Relaxed structures: Imma SiB3(110) on Pnma CaSnO3(010)

2 cells of SiB3(110) on 3 of CaSnO3(010), with [1-11] along [101]; the film is strained by +3.7% and −3.0% in the plane and +0.0% along its normal. The learned potential PET-MAD placed the film on the substrate, for up to three pairs of terminations. DFT then relaxed up to 6 Å on each side of the interface, with the rest of the substrate held and the rest of the film rigid, and the same atoms of each slab alone.

The interface (168 B, 30 Ca, 90 O, 56 Si and 30 Sn atoms), relaxed in r2SCAN+rVV10:
374
Lattice="5.5101 5.6828 0 -11.0202 5.6828 0 0 0 57.6" pbc="T T F"
O -2.284 2.615 7.284
O -5.982 5.455 7.286
O -0.472 5.455 7.286
O 5.038 5.455 7.286
O -7.794 8.298 7.284
O -2.284 8.298 7.284
Ca -5.636 3.196 7.474
Ca -0.126 3.196 7.474
Ca -8.137 6.036 7.474
Ca -2.627 6.036 7.474
Ca 2.883 6.036 7.474
Ca -5.636 8.879 7.474
O 1.038 1.751 8.85
O -3.792 4.591 8.851
O 1.718 4.591 8.851
O -4.472 7.433 8.85
O 1.038 7.433 8.85
O -3.792 10.274 8.851
Sn -2.772 2.852 9.241
Sn 2.738 2.852 9.241
Sn -11.002 5.694 9.242
Sn -5.492 5.694 9.242
Sn 0.018 5.694 9.242
Sn -2.772 8.534 9.241
O -1.706 1.102 9.663
O -6.557 3.944 9.663
O -1.047 3.944 9.663
O -7.216 6.785 9.663
O -1.706 6.785 9.663
O -6.557 9.626 9.663
Ca -0.071 2.531 11.23
O -3.326 3.063 11.217
O 2.184 3.063 11.217
Ca -8.195 5.372 11.23
Ca -2.684 5.372 11.23
Ca 2.826 5.372 11.23
O -10.449 5.904 11.217
O -4.939 5.904 11.217
O 0.571 5.904 11.217
Ca -5.581 8.214 11.23
Ca -0.071 8.214 11.23
O -3.326 8.746 11.217
O -1.668 1.141 12.759
O -6.597 3.983 12.759
O -1.087 3.982 12.759
O -7.179 6.824 12.759
O -1.668 6.824 12.759
O -6.597 9.665 12.759
Sn 0 0 13.185
Sn -2.755 2.841 13.185
Sn 2.755 2.841 13.185
Sn -5.51 5.683 13.185
Sn 0 5.683 13.185
Sn -2.755 8.524 13.185
O 1.087 1.7 13.61
O -3.842 4.542 13.61
O 1.668 4.542 13.61
O -4.423 7.383 13.61
O 1.087 7.383 13.61
O -3.842 10.224 13.61
O -2.185 2.624 15.156
Ca -5.433 3.147 15.156
Ca 0.077 3.147 15.156
O -6.08 5.465 15.156
O -0.57 5.465 15.156
O 4.94 5.465 15.156
Ca -8.342 5.989 15.156
Ca -2.832 5.989 15.156
Ca 2.678 5.989 15.156
O -7.695 8.307 15.156
O -2.185 8.307 15.156
Ca -5.433 8.83 15.156
O 1.087 1.7 16.702
O -3.842 4.542 16.702
O 1.668 4.542 16.702
O -4.423 7.383 16.702
O 1.087 7.383 16.702
O -3.842 10.224 16.702
Sn 0 0 17.127
Sn -2.755 2.841 17.127
Sn 2.755 2.841 17.127
Sn -5.51 5.683 17.127
Sn 0 5.683 17.127
Sn -2.755 8.524 17.127
O -1.668 1.141 17.553
O -6.597 3.983 17.553
O -1.087 3.982 17.553
O -7.179 6.824 17.553
O -1.668 6.824 17.553
O -6.597 9.665 17.553
Ca -0.077 2.535 19.099
O -3.325 3.059 19.099
O 2.185 3.059 19.099
Ca -8.188 5.377 19.099
Ca -2.678 5.377 19.099
Ca 2.832 5.377 19.099
O -10.45 5.9 19.099
O -4.94 5.9 19.099
O 0.57 5.9 19.099
Ca -5.588 8.218 19.099
Ca -0.077 8.218 19.099
O -3.325 8.742 19.099
O -1.67 1.146 20.635
O -6.576 3.985 20.643
O -1.075 4.005 20.628
O -1.655 6.846 20.622
O -7.163 6.831 20.723
O -6.596 9.633 20.709
Sn -0.011 5.712 21.05
Sn 2.716 2.828 21.064
Sn -2.723 2.884 21.067
Sn -11.006 5.676 21.069
Sn -5.486 5.654 21.109
Sn -2.743 8.54 21.064
O -3.782 10.292 21.327
O 1.659 4.551 21.379
O -4.398 7.37 21.414
O 1.102 7.428 21.432
O 1.051 1.709 21.517
O -3.795 4.56 21.49
Ca 2.661 6.098 22.751
Ca -5.556 8.635 22.892
O -0.525 5.536 23.043
O 4.796 5.552 23.007
Ca -8.194 5.945 22.99
O -2.168 8.317 23.039
O -2.018 2.688 23.067
Ca -5.436 3.179 23.068
Ca 0.174 3.189 23.068
O -6.042 5.391 23.136
Ca -2.815 6.001 23.064
O -7.875 8.234 23.104
O -3.966 10.169 24.013
O 1.718 4.61 24.202
O 1.411 7.387 24.241
O -4.456 7.172 24.34
O -3.811 4.507 24.482
Sn 0.269 5.851 24.907
Sn -3.053 8.548 24.892
Sn -5.548 11.035 24.875
Sn -2.738 2.965 25.006
Sn 2.908 3.252 25.013
O -6.179 9.208 25.067
O 0.909 1.379 25.165
O -0.809 3.837 25.328
O -1.917 6.708 25.296
Sn -5.326 5.605 25.354
O -7.217 6.415 25.618
O -6.061 3.554 25.707
O 3.852 5.904 26.094
B -9.696 7.008 26.555
B -1.577 6.885 26.66
B -7.924 6.686 26.82
B -0.542 8.391 26.843
B 0.136 6.669 26.946
B 2.363 2.629 26.988
Si -0.8 3.736 27.037
Si -3.672 9.321 27.209
B -9.161 5.606 27.527
B 0.744 2.581 27.653
B -0.993 5.59 27.704
Si 3.978 6.309 27.702
B -2.101 8.207 27.748
Si -4.431 6.169 27.95
B 0.43 0.873 28.076
Si -2.759 2.587 28.09
B -7.432 7.877 28.129
B 0.757 7.87 28.059
B -2.412 6.508 28.2
Si -5.453 8.252 28.228
B -7.763 6.172 28.529
B 2.141 3.136 28.631
B 0.464 6.188 28.588
B -0.667 8.779 28.608
Si -6.218 4.981 29.139
Si 2.098 5.044 29.135
B 0.87 2.094 29.34
B -9.374 5.974 29.262
B -1.132 5.995 29.372
B -1.908 7.744 29.404
B -8.389 7.442 29.635
B -0.143 7.461 29.661
B -2.087 3.131 30.01
B -4.861 8.781 30.055
B -3.962 10.313 30.344
B -0.311 2.877 30.372
B -1.196 4.626 30.37
B -3.074 8.565 30.401
Si -4.328 5.608 30.51
Si 3.914 5.58 30.561
B -2.813 4.372 31.046
B -1.542 1.829 31.094
B -4.294 7.515 31.127
B -5.562 10.053 31.054
Si -7.446 7.349 31.441
Si 0.815 7.365 31.447
B -3.012 2.73 31.563
B 0.006 4.134 31.605
B -5.767 8.411 31.583
B -2.748 9.826 31.6
Si -6.58 5.202 31.699
Si 1.662 5.212 31.707
B -9.728 5.036 32.048
B -0.2 2.489 32.11
B -1.466 5.029 32.057
B -2.955 8.171 32.11
Si -9.704 6.948 32.651
Si -1.439 6.948 32.651
B -1.805 2.243 32.807
B -2.683 3.995 32.785
B -4.56 7.925 32.807
B -5.438 9.678 32.785
B -0.919 3.732 33.129
B -3.674 9.415 33.129
B -5.608 5.14 33.497
B 2.658 5.14 33.497
B -3.849 4.818 33.815
B 4.416 4.818 33.815
B -4.632 6.593 33.853
B 3.633 6.593 33.853
Si -7.801 7.602 33.976
Si 0.465 7.602 33.976
B -5.128 3.813 34.536
B 3.137 3.813 34.536
B -6.235 6.402 34.575
B 2.03 6.402 34.575
Si -0.297 4.383 34.936
Si -3.052 10.065 34.936
B -0.668 0.381 35.06
B -6.55 4.729 35.053
B 1.715 4.729 35.053
B -3.423 6.064 35.06
Si -9.683 6.418 35.177
Si -1.417 6.418 35.177
B -3.742 4.391 35.534
B -6.497 10.074 35.534
B -2.093 1.301 35.575
B -4.848 6.983 35.575
Si -2.174 3.195 36.136
Si -4.929 8.877 36.136
B -5.341 4.203 36.259
B 2.924 4.203 36.259
B -6.123 5.976 36.297
B 2.142 5.976 36.297
B -4.366 5.654 36.611
B 3.9 5.654 36.611
B -9.058 7.063 36.983
B -0.793 7.063 36.983
B -5.416 2.871 37.305
B -7.291 6.799 37.329
B 0.974 6.799 37.329
B -8.171 8.554 37.305
Si -0.272 3.844 37.462
Si -3.027 9.527 37.462
B 1.243 2.622 38.001
B -1.512 8.305 38.001
B -8.524 5.763 38.058
B -0.258 5.763 38.058
Si -3.404 5.604 38.407
Si 4.861 5.604 38.407
B -9.983 6.661 38.518
B -1.718 6.661 38.518
B -4.225 2.388 38.551
B -6.98 8.07 38.551
Si -2.543 3.451 38.656
Si -5.298 9.134 38.656
B -5.687 3.285 39.007
B 2.579 3.285 39.007
B -7.187 6.426 39.064
B 1.078 6.425 39.064
Si -5.671 5.202 39.605
Si 2.594 5.202 39.605
B 1.35 2.249 39.739
B -1.405 7.932 39.739
B -8.792 6.179 39.761
B -0.527 6.179 39.761
B -7.906 7.669 40.083
B 0.359 7.669 40.083
B -1.575 3.394 40.451
B -4.33 9.077 40.451
B 0.184 3.072 40.768
B -8.864 4.847 40.807
B -0.599 4.847 40.807
B -2.571 8.755 40.768
Si -3.768 5.856 40.93
Si 4.497 5.856 40.93
B -1.095 2.067 41.49
B -2.202 4.656 41.528
B -3.85 7.75 41.49
B -4.957 10.339 41.528
Si -4.529 2.636 41.89
Si -7.284 8.319 41.89
B -2.517 2.983 42.007
B -7.656 4.318 42.014
B 0.609 4.318 42.014
B -5.272 8.666 42.007
Si -5.65 4.672 42.13
Si 2.616 4.672 42.13
B 0.291 2.646 42.488
B -9.081 5.237 42.529
B -0.815 5.237 42.529
B -2.464 8.328 42.488
Si -9.162 7.131 43.09
Si -0.896 7.131 43.09
B -1.308 2.457 43.213
B -4.063 8.14 43.213
B -2.09 4.23 43.251
B -4.845 9.913 43.251
B -0.333 3.908 43.565
B -3.088 9.591 43.565
B -5.025 5.317 43.937
B 3.24 5.317 43.937
B -1.383 1.125 44.259
B -3.258 5.053 44.282
B -4.138 6.808 44.259
B -6.013 10.736 44.282
Si -7.259 7.781 44.415
Si 1.006 7.781 44.415
B -4.491 4.017 45.012
B 3.775 4.017 45.012
B -5.744 6.559 44.955
B 2.521 6.559 44.955
Si 0.616 3.845 45.367
Si -2.139 9.528 45.367
B -0.174 0.641 45.493
B -5.957 4.912 45.478
B 2.308 4.912 45.478
B -2.929 6.324 45.493
Si 1.523 1.694 45.633
Si -1.232 7.377 45.633
B -1.646 1.536 45.934
B -4.401 7.218 45.934
B -3.131 4.676 46.007
B -5.886 10.358 46.007
Si -1.588 3.456 46.493
Si -4.343 9.139 46.493
B -4.74 4.43 46.713
B 3.525 4.43 46.713
B -5.623 6.189 46.686
B 2.642 6.189 46.686
B -3.847 5.942 47.011
B 4.418 5.942 47.011
B -8.544 7.319 47.469
B -0.279 7.319 47.469
B -4.815 3.116 47.804
B -6.766 7.006 47.757
B 1.499 7.006 47.757
B -7.57 8.799 47.804
Si 0.245 4.079 48.015
Si -2.511 9.762 48.015
B 1.822 2.93 48.534
B -8.023 5.961 48.491
B 0.242 5.961 48.491
B -0.934 8.613 48.534
Si -0.448 0.902 48.83
Si -3.203 6.585 48.83
Si -1.551 2.942 48.891
Si -4.306 8.624 48.891
B -3.533 2.609 49
B -9.496 6.882 48.993
B -1.231 6.882 48.993
B -6.288 8.292 49
B -5.009 3.547 49.541
B 3.257 3.547 49.541
B -6.577 6.531 49.494
B 1.688 6.531 49.494
Si -4.902 5.478 49.809
Si 3.363 5.478 49.809
B 2.177 2.342 50.114
B -8.204 6.543 50.105
B 0.061 6.543 50.105
B -0.578 8.025 50.114
B -7.25 7.834 50.365
B 1.015 7.834 50.365

The strained slab of Imma SiB3(110) alone (168 B and 56 Si atoms), relaxed in r2SCAN+rVV10:
224
Lattice="5.5101 5.6828 0 -11.0202 5.6828 0 0 0 38.4" pbc="T T F"
B -9.71 6.924 7.366
B -1.444 6.924 7.366
B 2.247 2.511 7.648
B -8.139 6.738 7.616
B 0.127 6.739 7.616
B -0.507 8.194 7.648
Si -1.043 3.601 8.107
Si -3.799 9.283 8.107
B -9.214 5.539 8.215
B -0.948 5.54 8.215
B 0.633 2.521 8.296
B -2.121 8.204 8.296
Si -4.424 6.044 8.683
Si 3.841 6.043 8.683
B 0.323 0.77 8.754
B -2.431 6.453 8.754
B -7.501 7.859 8.776
B 0.765 7.86 8.776
Si -2.771 2.414 8.891
Si -5.527 8.097 8.891
B -7.781 6.127 9.206
B 0.485 6.127 9.206
B 2.06 3.087 9.284
B -0.694 8.77 9.284
Si -6.168 4.982 9.673
Si 2.096 4.982 9.673
B -9.41 5.962 9.948
B -1.144 5.963 9.949
B 0.831 2.017 10.01
B -1.923 7.701 10.01
B -8.442 7.408 10.296
B -0.175 7.408 10.296
B -2.087 3.108 10.701
B -4.842 8.79 10.701
B -0.324 2.861 11.05
B -1.205 4.62 11.013
B -3.079 8.543 11.05
B -3.961 10.302 11.013
Si -4.361 5.612 11.172
Si 3.904 5.612 11.173
B -2.821 4.385 11.702
B -5.576 10.067 11.702
B -1.548 1.83 11.793
B -4.304 7.513 11.793
Si -7.446 7.327 12.095
Si 0.819 7.327 12.095
B -3.026 2.734 12.233
B 0.026 4.144 12.246
B -5.782 8.417 12.233
B -2.729 9.827 12.246
Si -6.538 5.187 12.358
Si 1.727 5.186 12.358
B -9.727 5.039 12.707
B -1.462 5.039 12.707
B -0.206 2.499 12.775
B -2.962 8.181 12.775
Si -9.71 6.958 13.315
Si -1.445 6.958 13.315
B -2.689 4.005 13.45
B -5.444 9.688 13.45
B -1.811 2.253 13.472
B -4.566 7.935 13.472
B -0.926 3.742 13.794
B -3.681 9.425 13.794
B -5.614 5.15 14.162
B 2.651 5.15 14.162
B -3.855 4.829 14.479
B 4.41 4.828 14.479
B -4.639 6.603 14.517
B 3.627 6.603 14.517
Si -7.807 7.612 14.641
Si 0.458 7.612 14.641
B -5.134 3.823 15.201
B 3.131 3.823 15.201
B -6.242 6.412 15.239
B 2.024 6.412 15.239
Si -0.303 4.393 15.601
Si -3.059 10.075 15.601
B -0.675 0.391 15.724
B -6.557 4.739 15.717
B 1.708 4.739 15.717
B -3.43 6.074 15.724
Si -9.689 6.428 15.841
Si -1.424 6.428 15.841
B -2.1 1.31 16.239
B -3.748 4.402 16.199
B -4.855 6.993 16.239
B -6.503 10.084 16.199
Si -2.181 3.205 16.801
Si -4.936 8.887 16.801
B -5.348 4.213 16.923
B 2.918 4.213 16.923
B -6.129 5.986 16.962
B 2.136 5.986 16.962
B -4.372 5.664 17.276
B 3.893 5.664 17.276
B -9.065 7.073 17.648
B -0.799 7.073 17.648
B -5.423 2.881 17.97
B -7.298 6.809 17.993
B 0.968 6.809 17.993
B -8.178 8.564 17.97
Si -0.278 3.854 18.126
Si -3.033 9.537 18.126
B 1.237 2.632 18.666
B -8.53 5.773 18.723
B -0.265 5.773 18.723
B -1.518 8.315 18.666
Si -3.411 5.614 19.071
Si 4.855 5.614 19.071
B -4.232 2.398 19.215
B -9.989 6.671 19.182
B -1.724 6.671 19.182
B -6.987 8.08 19.215
Si -2.549 3.462 19.321
Si -5.304 9.144 19.321
B -5.693 3.295 19.671
B 2.572 3.295 19.671
B -7.194 6.436 19.729
B 1.071 6.436 19.729
Si -5.677 5.212 20.269
Si 2.588 5.212 20.269
B 1.344 2.26 20.403
B -8.799 6.189 20.426
B -0.534 6.189 20.426
B -1.411 7.942 20.403
B -7.913 7.679 20.748
B 0.352 7.679 20.748
B -1.581 3.404 21.116
B -4.336 9.087 21.116
B 0.177 3.083 21.433
B -2.578 8.765 21.433
B -8.871 4.857 21.471
B -0.606 4.857 21.471
Si -3.774 5.866 21.595
Si 4.491 5.866 21.595
B -1.101 2.077 22.155
B -2.209 4.666 22.193
B -3.856 7.76 22.155
B -4.964 10.349 22.193
Si -4.536 2.647 22.555
Si -7.291 8.329 22.555
B -2.524 2.993 22.671
B -7.662 4.328 22.678
B 0.603 4.328 22.678
B -5.279 8.676 22.671
Si -5.656 4.682 22.795
Si 2.609 4.682 22.795
B 0.285 2.656 23.153
B -9.087 5.247 23.193
B -0.822 5.247 23.193
B -2.47 8.338 23.153
Si -9.168 7.141 23.755
Si -0.903 7.141 23.755
B -1.315 2.467 23.877
B -2.096 4.24 23.916
B -4.07 8.15 23.877
B -4.851 9.923 23.916
B -0.339 3.918 24.23
B -3.094 9.601 24.23
B -5.032 5.327 24.602
B 3.234 5.327 24.602
B -1.39 1.135 24.924
B -3.265 5.063 24.947
B -4.145 6.818 24.924
B -6.02 10.746 24.947
Si -7.266 7.791 25.08
Si 1 7.791 25.08
B -5.75 6.569 25.62
B 2.515 6.569 25.62
B -4.497 4.027 25.677
B 3.768 4.027 25.677
Si 0.609 3.855 26.032
Si -2.146 9.538 26.032
B -5.963 4.922 26.142
B 2.302 4.922 26.142
B -0.181 0.651 26.158
B -2.936 6.334 26.158
Si 1.516 1.704 26.298
Si -1.239 7.387 26.298
B -1.653 1.546 26.598
B -4.408 7.228 26.598
B -3.137 4.686 26.671
B -5.892 10.368 26.671
Si -1.595 3.466 27.158
Si -4.35 9.149 27.158
B -4.747 4.44 27.378
B 3.518 4.44 27.378
B -5.629 6.199 27.351
B 2.636 6.199 27.351
B -3.854 5.952 27.675
B 4.412 5.952 27.675
B -8.551 7.33 28.134
B -0.286 7.329 28.134
B -6.773 7.016 28.421
B 1.492 7.016 28.421
B -4.821 3.126 28.469
B -7.576 8.809 28.469
Si 0.238 4.089 28.68
Si -2.517 9.772 28.68
B 1.815 2.94 29.198
B -8.029 5.971 29.156
B 0.236 5.971 29.156
B -0.94 8.623 29.198
Si -0.455 0.912 29.494
Si -3.21 6.595 29.494
Si -1.557 2.952 29.556
Si -4.312 8.634 29.556
B -3.539 2.619 29.665
B -9.503 6.892 29.657
B -1.238 6.892 29.657
B -6.295 8.302 29.665
B -5.015 3.557 30.205
B 3.25 3.557 30.205
B -6.584 6.541 30.159
B 1.681 6.541 30.159
Si -4.908 5.488 30.474
Si 3.357 5.488 30.474
B 2.171 2.352 30.778
B -8.21 6.553 30.769
B 0.055 6.553 30.769
B -0.584 8.035 30.778
B -7.256 7.844 31.03
B 1.009 7.844 31.03

The interface (168 B, 30 Ca, 90 O, 56 Si and 30 Sn atoms), relaxed in r2SCAN+rVV10:
374
Lattice="5.5101 5.6828 0 -11.0202 5.6828 0 0 0 57.6" pbc="T T F"
O -1.742 1.106 7.136
O -6.525 3.949 7.135
O -1.015 3.949 7.135
O -7.252 6.789 7.136
O -1.742 6.789 7.136
O -6.525 9.632 7.135
Sn -2.663 2.872 7.546
Sn -5.601 5.712 7.546
Sn -0.091 5.712 7.546
Sn 5.419 5.712 7.546
Sn -8.173 8.554 7.546
Sn -2.663 8.554 7.546
O 1.173 1.613 7.884
O -3.928 4.454 7.885
O 1.582 4.454 7.885
O -4.337 7.296 7.884
O 1.173 7.296 7.884
O -3.928 10.136 7.885
Ca -5.409 3.129 9.418
Ca 0.101 3.129 9.418
Ca -8.367 5.971 9.417
Ca -2.856 5.971 9.417
Ca 2.654 5.971 9.417
Ca -5.409 8.812 9.418
O -2.178 2.624 9.5
O -6.087 5.465 9.501
O -0.577 5.465 9.501
O 4.933 5.465 9.501
O -7.688 8.307 9.5
O -2.178 8.307 9.5
O 1.091 1.69 11.004
O -3.847 4.531 11.005
O 1.664 4.531 11.005
O -4.42 7.373 11.004
O 1.09 7.373 11.004
O -3.847 10.214 11.005
Sn -2.755 2.835 11.458
Sn -5.51 5.676 11.459
Sn 0 5.676 11.459
Sn -8.265 8.518 11.458
Sn -2.755 8.518 11.458
Sn -5.51 11.359 11.459
O -1.668 1.141 11.882
O -6.597 3.983 11.882
O -1.087 3.982 11.882
O -7.179 6.824 11.882
O -1.668 6.824 11.882
O -6.597 9.665 11.882
Ca -0.077 2.535 13.428
O -3.325 3.059 13.428
O 2.185 3.059 13.428
Ca -8.188 5.377 13.428
Ca -2.678 5.377 13.428
Ca 2.832 5.377 13.428
O -10.45 5.9 13.428
O -4.94 5.9 13.428
O 0.57 5.9 13.428
Ca -5.588 8.218 13.428
Ca -0.077 8.218 13.428
O -3.325 8.742 13.428
O -1.668 1.141 14.974
O -6.597 3.983 14.974
O -1.087 3.982 14.974
O -7.179 6.824 14.974
O -1.668 6.824 14.974
O -6.597 9.665 14.974
Sn 0 0 15.399
Sn -2.755 2.841 15.399
Sn 2.755 2.841 15.399
Sn -5.51 5.683 15.399
Sn 0 5.683 15.399
Sn -2.755 8.524 15.399
O 1.087 1.7 15.825
O -3.842 4.542 15.825
O 1.668 4.542 15.825
O -4.423 7.383 15.825
O 1.087 7.383 15.825
O -3.842 10.224 15.825
O -2.185 2.624 17.37
Ca -5.433 3.147 17.37
Ca 0.077 3.147 17.37
O -6.08 5.465 17.37
O -0.57 5.465 17.37
O 4.94 5.465 17.37
Ca -8.342 5.989 17.37
Ca -2.832 5.989 17.37
Ca 2.678 5.989 17.37
O -7.695 8.307 17.37
O -2.185 8.307 17.37
Ca -5.433 8.83 17.37
O 1.087 1.7 18.916
O -3.842 4.542 18.916
O 1.668 4.542 18.916
O -4.423 7.383 18.916
O 1.087 7.383 18.916
O -3.842 10.224 18.916
Sn 0 0 19.342
Sn -2.755 2.841 19.342
Sn 2.755 2.841 19.342
Sn -5.51 5.683 19.342
Sn 0 5.683 19.342
Sn -2.755 8.524 19.342
O -1.668 1.141 19.767
O -6.597 3.983 19.767
O -1.087 3.982 19.767
O -7.179 6.824 19.767
O -1.668 6.824 19.767
O -6.597 9.665 19.767
Ca -0.075 2.529 21.241
O 2.218 2.973 21.347
O -3.274 3.086 21.32
Ca 2.89 5.338 21.314
Ca -8.177 5.402 21.319
Ca -2.72 5.398 21.29
O -5.022 5.839 21.333
O -10.448 5.917 21.34
O 0.662 5.931 21.266
Ca -5.613 8.168 21.304
Ca -0.016 8.253 21.272
O -3.379 8.791 21.294
O -1.035 4.012 22.742
O -1.606 6.904 22.754
O -1.627 1.144 22.881
O -6.58 3.926 22.915
O -6.577 9.592 22.912
O -7.225 6.72 23.111
Sn 0.046 5.696 23.163
Sn -2.84 8.502 23.222
Sn 0.017 0.027 23.326
Sn -2.639 2.94 23.312
Sn -8.286 8.475 23.346
Sn -5.493 5.569 23.365
O 1.742 4.549 23.635
O -4.521 7.32 23.555
O 1.227 7.46 23.625
O -3.694 4.648 23.688
O -3.89 10.231 23.723
O 1.098 1.691 23.949
Ca 2.71 6.199 24.945
Ca -0.354 8.383 24.986
Ca -5.49 8.712 24.975
O -0.38 5.756 25.083
Ca -2.576 6.051 25.22
O -2.571 8.293 25.181
O 4.892 5.201 25.288
Ca -8.328 5.915 25.331
O -1.747 2.624 25.359
Ca 0.461 3.613 25.471
O -6.159 5.217 25.498
O -7.768 8.209 25.559
B 4.403 4.846 26.611
B -3.855 4.6 26.816
B -5.541 4.912 26.791
B -7.652 9.017 26.788
B 2.62 4.885 26.957
Si -1.699 2.345 27.097
B -4.788 3.37 27.116
B -4.392 6.034 27.59
B 3.762 6.078 27.642
Si -4.297 7.999 27.622
B -6.022 9.137 27.635
B -3.231 3.389 27.838
B 2.12 3.72 28.125
B -6.12 3.761 28.139
B -2.923 5.115 28.222
Si -9.266 5.536 28.185
Si -0.92 5.516 28.173
B -5.774 10.853 28.166
Si 0.087 3.367 28.34
Si -2.576 9.182 28.37
B -5.848 5.479 28.531
B 2.412 5.416 28.608
B -7.433 8.524 28.563
B -4.668 2.843 28.749
Si -7.439 6.645 29.07
Si 0.828 6.612 29.143
B -4.24 5.656 29.339
B 3.997 5.659 29.356
B -6.2 9.558 29.366
B -3.428 3.885 29.489
B 3.056 4.146 29.678
B -5.219 4.228 29.687
B -0.517 2.792 30.157
B -3.246 8.513 30.162
B -4.159 7.003 30.426
B -1.419 1.284 30.452
B -2.285 3.048 30.505
B -5.041 8.744 30.462
Si -9.279 6 30.62
Si -1.014 5.969 30.622
B -2.542 7.212 31.141
B 0.196 1.524 31.153
B -1.058 4.074 31.243
B -3.821 9.773 31.235
Si 2.096 4.231 31.508
Si -6.193 4.283 31.508
B -2.636 1.763 31.693
B 0.41 3.171 31.678
B -5.389 7.459 31.665
B -2.338 8.866 31.686
Si -7.09 6.419 31.776
Si 1.189 6.377 31.791
B -1.154 0.868 32.15
B -3.908 6.555 32.131
B -2.41 3.412 32.211
B -5.165 9.095 32.211
Si -3.926 4.635 32.752
Si 4.339 4.635 32.752
B 0.072 1.905 32.886
B -0.805 3.658 32.908
B -2.683 7.588 32.886
B -3.56 9.341 32.908
B -1.691 2.168 33.231
B -4.446 7.851 33.231
B -8.023 6.443 33.599
B 0.242 6.443 33.599
B -9.781 6.765 33.916
B -1.516 6.765 33.916
B -8.998 4.99 33.954
B -0.733 4.99 33.954
Si -5.83 3.981 34.077
Si 2.436 3.981 34.077
B -8.503 7.771 34.638
B -0.237 7.77 34.638
B -7.395 5.181 34.676
B 0.87 5.181 34.676
Si -2.313 1.518 35.037
Si -5.068 7.201 35.037
B -10.207 5.519 35.161
B -1.942 5.519 35.161
B -7.08 6.854 35.154
B 1.185 6.854 35.154
Si -3.948 5.165 35.278
Si 4.317 5.165 35.278
B 1.132 1.509 35.635
B -1.623 7.192 35.635
B -8.782 4.6 35.676
B -0.517 4.6 35.676
Si -0.436 2.706 36.237
Si -3.191 8.389 36.237
B -7.508 5.607 36.399
B 0.758 5.607 36.399
B -8.289 7.38 36.36
B -0.024 7.38 36.36
B -9.265 5.929 36.712
B -1 5.929 36.712
B -4.572 4.52 37.084
B 3.693 4.52 37.084
B -5.459 3.029 37.406
B 2.806 3.029 37.406
B -6.339 4.784 37.43
B 1.926 4.784 37.43
Si -2.338 2.056 37.563
Si -5.093 7.739 37.563
B -3.853 3.278 38.102
B -6.608 8.961 38.102
B -5.107 5.821 38.16
B 3.158 5.821 38.16
Si -10.226 5.979 38.508
Si -1.961 5.979 38.508
B -3.647 4.922 38.619
B 4.618 4.922 38.619
B -6.65 3.513 38.652
B 1.615 3.513 38.652
Si -0.067 2.449 38.757
Si -2.822 8.132 38.757
B -7.944 8.298 39.108
B 0.321 8.298 39.108
B -6.443 5.158 39.165
B 1.822 5.158 39.165
Si -7.959 6.381 39.706
Si 0.306 6.381 39.706
B -3.961 3.651 39.84
B -6.716 9.334 39.84
B -4.838 5.404 39.862
B 3.427 5.404 39.862
B -5.724 3.914 40.184
B 2.541 3.914 40.184
B -1.035 2.506 40.552
B -3.791 8.189 40.552
B -2.011 1.053 40.908
B -2.794 2.828 40.87
B -4.766 6.736 40.908
B -5.549 8.511 40.87
Si -9.863 5.727 41.031
Si -1.597 5.727 41.031
B -0.408 1.244 41.63
B -1.515 3.834 41.592
B -3.163 6.927 41.63
B -4.27 9.516 41.592
Si 1.919 3.264 41.991
Si -0.836 8.947 41.991
B -0.093 2.917 42.108
B -5.975 7.265 42.115
B 2.291 7.265 42.115
B -2.848 8.6 42.108
Si -7.981 6.911 42.232
Si 0.284 6.911 42.232
B -2.901 3.255 42.589
B -4.55 6.346 42.63
B 3.715 6.346 42.63
B -5.656 8.938 42.589
Si -4.469 4.452 43.191
Si 3.796 4.452 43.191
B -1.302 3.444 43.314
B -4.057 9.126 43.314
B -0.52 1.67 43.352
B -3.275 7.353 43.352
B -2.277 1.993 43.666
B -5.032 7.675 43.666
B -8.605 6.266 44.038
B -0.34 6.266 44.038
B 0.648 0.847 44.384
B -1.227 4.775 44.36
B -2.107 6.53 44.384
B -3.982 10.458 44.36
Si -6.371 3.802 44.517
Si 1.894 3.802 44.517
B -7.886 5.024 45.056
B 0.379 5.024 45.056
B -9.14 7.566 45.114
B -0.875 7.566 45.114
Si -3.226 2.056 45.468
Si -5.981 7.738 45.468
B -2.436 5.259 45.594
B -7.673 6.671 45.579
B 0.592 6.671 45.579
B -5.191 10.942 45.594
Si -4.133 4.206 45.735
Si -6.888 9.889 45.735
B -0.964 4.365 46.035
B -3.719 10.048 46.035
B 0.521 1.225 46.108
B -2.235 6.908 46.108
Si -1.022 2.444 46.594
Si -3.777 8.127 46.594
B -8.007 5.394 46.787
B 0.258 5.394 46.787
B -8.89 7.153 46.814
B -0.625 7.153 46.814
B -9.783 5.641 47.112
B -1.518 5.641 47.112
B -5.086 4.264 47.57
B 3.179 4.264 47.57
B 2.205 2.785 47.905
B -6.864 4.577 47.858
B 1.401 4.577 47.858
B -0.55 8.467 47.905
Si -2.854 1.821 48.117
Si -5.61 7.504 48.117
B -4.432 2.971 48.635
B -5.607 5.622 48.592
B 2.658 5.622 48.592
B -7.187 8.653 48.635
Si -2.162 4.998 48.931
Si -4.917 10.681 48.931
Si -1.06 2.959 48.992
Si -3.815 8.642 48.992
B 0.923 3.291 49.102
B -4.134 4.701 49.094
B 4.131 4.701 49.094
B -1.832 8.974 49.102
B -7.053 5.052 49.595
B 1.212 5.052 49.595
B -8.622 8.036 49.642
B -0.357 8.036 49.642
Si -8.729 6.106 49.911
Si -0.463 6.106 49.911
B -4.787 3.558 50.215
B -5.426 5.04 50.206
B 2.839 5.04 50.206
B -7.543 9.241 50.215
B -6.38 3.749 50.466
B 1.885 3.749 50.466
